Relaxed structures: Pnnm FeSe2(101) on F-43m InP(100)

1 cell of FeSe2(101) on 2 of InP(100), with [10-1] along [001]; the film is strained by +2.5% and −1.2% in the plane and +0.0% along its normal. The learned potential PET-MAD placed the film on the substrate, for up to three pairs of terminations. DFT then relaxed up to 6 Å on each side of the interface, with the rest of the substrate held and the rest of the film rigid, and the same atoms of each slab alone.

The interface (16 Fe, 16 In, 16 P and 32 Se atoms), relaxed in r2SCAN+rVV10:
80
Lattice="4.162 4.162 0 -4.162 4.162 0 0 0 57.6" pbc="T T F"
In -0.001 0.005 6.813
P 0.001 2.387 7.021
P 0.001 5.946 7.018
In -2.08 6.242 8.573
In 2.078 6.242 8.574
P -2.088 4.161 10.062
P 2.088 4.16 10.062
In 0 0 11.525
In 0 4.162 11.525
P 0 2.081 12.997
P 0 6.243 12.997
In -2.081 2.081 14.468
In 2.081 2.081 14.468
P -2.081 4.162 15.94
P 2.081 4.162 15.94
In 0 0 17.411
In 0 4.162 17.411
P 0 2.081 18.883
P 0 6.243 18.883
In -2.081 2.081 20.354
In 2.081 2.081 20.354
P -2.081 4.162 21.826
P 2.081 4.162 21.826
In 0 0 23.297
In 0 4.162 23.297
P 0.018 2.091 24.754
P -0.057 6.233 24.786
In -2.073 2.132 26.183
In 2.02 2.096 26.342
P 2.541 4.248 27.709
P -2.205 4.091 27.808
In 0.152 4.422 28.124
Se 0.677 1.889 29.658
Se -0.342 7.036 29.656
Fe 1.76 3.886 30.232
Fe -2.532 3.974 30.209
Se -1.502 1.851 30.809
Se -0.403 4.891 30.928
Se 2.19 3.357 32.496
Se -3.07 4.436 32.48
Fe -1.012 1.254 33.101
Fe -1.01 5.405 33.136
Se -0.039 3.311 33.727
Se 1.056 6.39 33.72
Se -0.487 0.692 35.353
Se -1.577 5.942 35.352
Fe 0.487 2.751 35.966
Fe 0.485 6.915 35.964
Se -1.613 3.723 36.577
Se 1.462 4.813 36.579
Se 1.008 2.187 38.213
Se -0.082 7.437 38.211
Fe -2.182 4.248 38.824
Fe 1.982 4.246 38.825
Se -1.205 2.146 39.438
Se -0.118 5.218 39.436
Se 2.503 3.682 41.072
Se -2.749 4.77 41.07
Fe -0.685 1.579 41.685
Fe -0.687 5.743 41.683
Se 0.29 3.641 42.297
Se 1.377 6.713 42.296
Se -0.164 1.015 43.931
Se -1.254 6.265 43.93
Fe 0.81 3.074 44.544
Fe 0.808 7.238 44.542
Se -1.29 4.046 45.155
Se 1.785 5.136 45.157
Se 1.347 2.509 46.785
Se 0.245 7.775 46.784
Fe -1.846 4.577 47.4
Fe 2.314 4.579 47.401
Se -0.892 2.478 47.959
Se 0.212 5.534 47.956
Se 2.773 3.934 49.714
Se -2.493 5.038 49.714
Fe -0.463 1.931 50.08
Fe -0.332 5.965 50.078
Se -2.518 2.795 50.8
Se 0.53 3.912 50.799

The strained slab of Pnnm FeSe2(101) alone (16 Fe and 32 Se atoms), relaxed in r2SCAN+rVV10:
48
Lattice="4.162 4.162 0 -4.162 4.162 0 0 0 34.56" pbc="T T F"
Se 0.813 1.953 6.748
Se -0.324 7.252 6.748
Fe 1.765 3.918 7.45
Fe -2.521 4.042 7.451
Se -1.477 1.914 7.814
Se -0.363 4.962 7.814
Se 2.218 3.384 9.568
Se -3.055 4.494 9.568
Fe -1.006 1.264 10.141
Fe -1.013 5.433 10.14
Se -0.04 3.34 10.744
Se 1.063 6.398 10.744
Se -0.481 0.707 12.378
Se -1.571 5.957 12.377
Fe 0.493 2.766 12.991
Fe 0.49 6.93 12.989
Se -1.607 3.738 13.602
Se 1.468 4.828 13.604
Se 1.014 2.202 15.237
Se -0.076 7.452 15.236
Fe -2.176 4.263 15.848
Fe 1.987 4.261 15.85
Se -1.199 2.161 16.463
Se -0.112 5.233 16.461
Se 2.509 3.697 18.097
Se -2.743 4.785 18.095
Fe -0.679 1.594 18.709
Fe -0.681 5.758 18.708
Se 0.296 3.656 19.322
Se 1.383 6.728 19.321
Se -0.158 1.03 20.956
Se -1.248 6.28 20.955
Fe 0.816 3.089 21.569
Fe 0.814 7.253 21.567
Se -1.284 4.061 22.18
Se 1.791 5.151 22.182
Se 1.353 2.524 23.81
Se 0.25 7.79 23.809
Fe -1.841 4.593 24.424
Fe 2.32 4.594 24.426
Se -0.886 2.493 24.983
Se 0.217 5.549 24.981
Se 2.778 3.949 26.739
Se -2.487 5.053 26.739
Fe -0.457 1.946 27.105
Fe -0.326 5.98 27.103
Se -2.513 2.81 27.825
Se 0.535 3.927 27.824

The interface (16 Fe, 16 In, 16 P and 32 Se atoms), relaxed in r2SCAN+rVV10:
80
Lattice="4.162 4.162 0 -4.162 4.162 0 0 0 60.48" pbc="T T F"
P 0.004 6.188 7.203
In -1.606 6.25 9.025
In 1.603 6.253 9.036
P -2.086 4.17 10.437
P 2.081 4.167 10.434
In -0.003 0.025 11.932
In -0.002 4.137 11.928
P 0 2.081 13.396
P 0 6.243 13.396
In -2.081 2.081 14.868
In 2.081 2.081 14.868
P -2.081 4.162 16.339
P 2.081 4.162 16.339
In 0 0 17.811
In 0 4.162 17.811
P 0 2.081 19.282
P 0 6.243 19.282
In -2.081 2.081 20.754
In 2.081 2.081 20.754
P -2.081 4.162 22.225
P 2.081 4.162 22.225
In 0 0 23.697
In 0 4.162 23.697
P 0 2.081 25.169
P 0 6.243 25.169
In 2.076 2.103 26.579
In 2.075 6.228 26.702
P 2.166 4.074 28.144
P -1.961 4.252 28.088
In 0.188 0.285 29.597
In 0.109 3.98 29.659
P -1.266 2.06 30.613
Se -2.716 4.19 32.241
Se 0.28 5.328 32.159
Fe -1.775 2.099 32.784
Fe -1.766 6.187 32.91
Se 3.329 4.154 33.336
Se 0.277 3.031 33.389
Se -2.388 2.567 35.031
Se -1.271 5.643 35.051
Fe -0.324 3.545 35.636
Fe -0.332 7.697 35.624
Se 0.638 1.441 36.244
Se 1.738 4.515 36.243
Se -0.895 4.064 37.875
Se 0.195 7.138 37.876
Fe -2.993 5.035 38.489
Fe 1.167 5.037 38.487
Se -0.931 1.845 39.1
Se 2.144 2.935 39.102
Se -2.472 4.471 40.735
Se 0.6 5.559 40.734
Fe -1.5 2.37 41.346
Fe -1.498 6.53 41.348
Se 0.564 3.34 41.959
Se 3.639 4.43 41.961
Se -2.067 2.892 43.593
Se -0.977 5.966 43.595
Fe -0.005 3.865 44.206
Fe -0.003 8.025 44.208
Se 0.972 1.763 44.82
Se 2.059 4.835 44.819
Se -0.572 4.387 46.453
Se 0.518 7.461 46.454
Fe -2.67 5.358 47.067
Fe 1.49 5.361 47.065
Se -0.608 2.168 47.678
Se 2.467 3.258 47.68
Se -2.133 4.793 49.308
Se 0.927 5.897 49.307
Fe -1.165 2.7 49.923
Fe -1.166 6.863 49.924
Se -0.21 0.6 50.481
Se 0.894 3.656 50.479
Se -1.811 3.16 52.237
Se -0.707 6.218 52.237
Fe 0.35 4.087 52.601
Fe -3.943 4.216 52.603
Se 1.212 2.034 53.322
Se 2.326 5.08 53.323
